Relaxed surfaces of ZrScC2 (R-3m)

Miller indices refer to the conventional cell with roughly a = 3.3 Å, c = 16.2 Å. A slab's termination, or an adsorbate's site, needn't be the most stable one. Unless it was free, the lattice is the bulk crystal's, which may come from another functional.

A (10-14) slab (14 C, 7 Sc and 7 Zr atoms), relaxed in r2SCAN:
28
Lattice="3.3246 0 0 0 6.6373 0 0 0 29.1238" pbc="T T F"
C 0 3.354 7.549
Sc 1.662 1.665 7.558
Zr 1.662 4.962 7.572
C 0 6.599 7.567
C 1.662 5 9.826
Zr 0 0 9.867
C 1.662 1.634 9.896
Sc 0 3.317 9.867
C 0 0.025 12.204
Zr 1.662 1.661 12.208
C 0 3.301 12.236
Sc 1.662 4.981 12.194
C 1.662 1.694 14.548
Sc 0 0.012 14.562
Zr 0 3.33 14.562
C 1.662 4.967 14.575
Sc 1.662 1.68 16.93
C 0 3.36 16.887
Zr 1.662 4.999 16.916
C 0 6.636 16.92
C 1.662 5.027 19.227
Zr 0 0.023 19.257
C 1.662 1.661 19.297
Sc 0 3.344 19.257
C 0 0.062 21.556
Zr 1.662 1.699 21.552
C 0 3.307 21.574
Sc 1.662 4.996 21.566

A (10-17) slab (28 C, 14 Sc and 14 Zr atoms), relaxed in r2SCAN with the first 22 atoms held:
56
Lattice="3.3246 0 0 0 17.2567 0 0 0 27.6472" pbc="T T F"
Zr 0 1.903 11.544
Zr 1.662 10.532 11.544
C 1.662 0.324 11.975
C 0 8.952 11.975
Sc 1.662 7.338 12.447
Sc 0 15.967 12.447
C 0 5.725 12.92
C 1.662 14.353 12.92
Zr 1.662 4.145 13.351
Zr 0 12.773 13.351
C 0 2.565 13.781
C 1.662 11.194 13.781
Sc 1.662 0.952 14.254
Sc 0 9.58 14.254
C 1.662 7.966 14.727
C 0 16.595 14.727
Zr 0 6.387 15.157
Zr 1.662 15.015 15.157
C 1.662 4.807 15.588
C 0 13.435 15.588
Sc 0 3.193 16.061
Sc 1.662 11.822 16.061
C 3.323 7.239 7.671
Zr 1.662 5.904 8.002
Zr 0.001 14.462 8.062
C 1.663 13.153 8.313
C 3.323 4.39 8.423
Sc 1.662 2.807 8.89
Sc 0.001 11.453 8.89
C 0.002 1.226 9.328
C 1.664 9.933 9.352
Zr 0 8.308 9.677
Zr 1.663 16.978 9.83
C 0.003 15.332 10.009
C 1.663 6.716 10.135
Sc 0 5.08 10.671
Sc 1.663 13.719 10.667
C 1.664 3.467 11.117
C 0.002 12.109 11.091
C 1.659 1.575 16.6
C 0.002 10.2 16.585
Zr 3.307 0.102 16.806
Zr 1.663 8.622 16.947
C 0.006 6.98 17.541
C 1.586 15.675 17.594
Sc 1.671 5.345 17.792
Sc 0.003 13.9 17.853
C 1.663 12.401 18.347
C 0.036 3.675 18.386
C 0.711 16.037 18.616
Zr 1.656 2.292 18.673
Zr 0 10.888 18.7
C 1.664 9.231 19.25
C 0.638 0.201 19.266
Sc 0.002 7.886 19.548
Sc 2.383 16.33 19.935
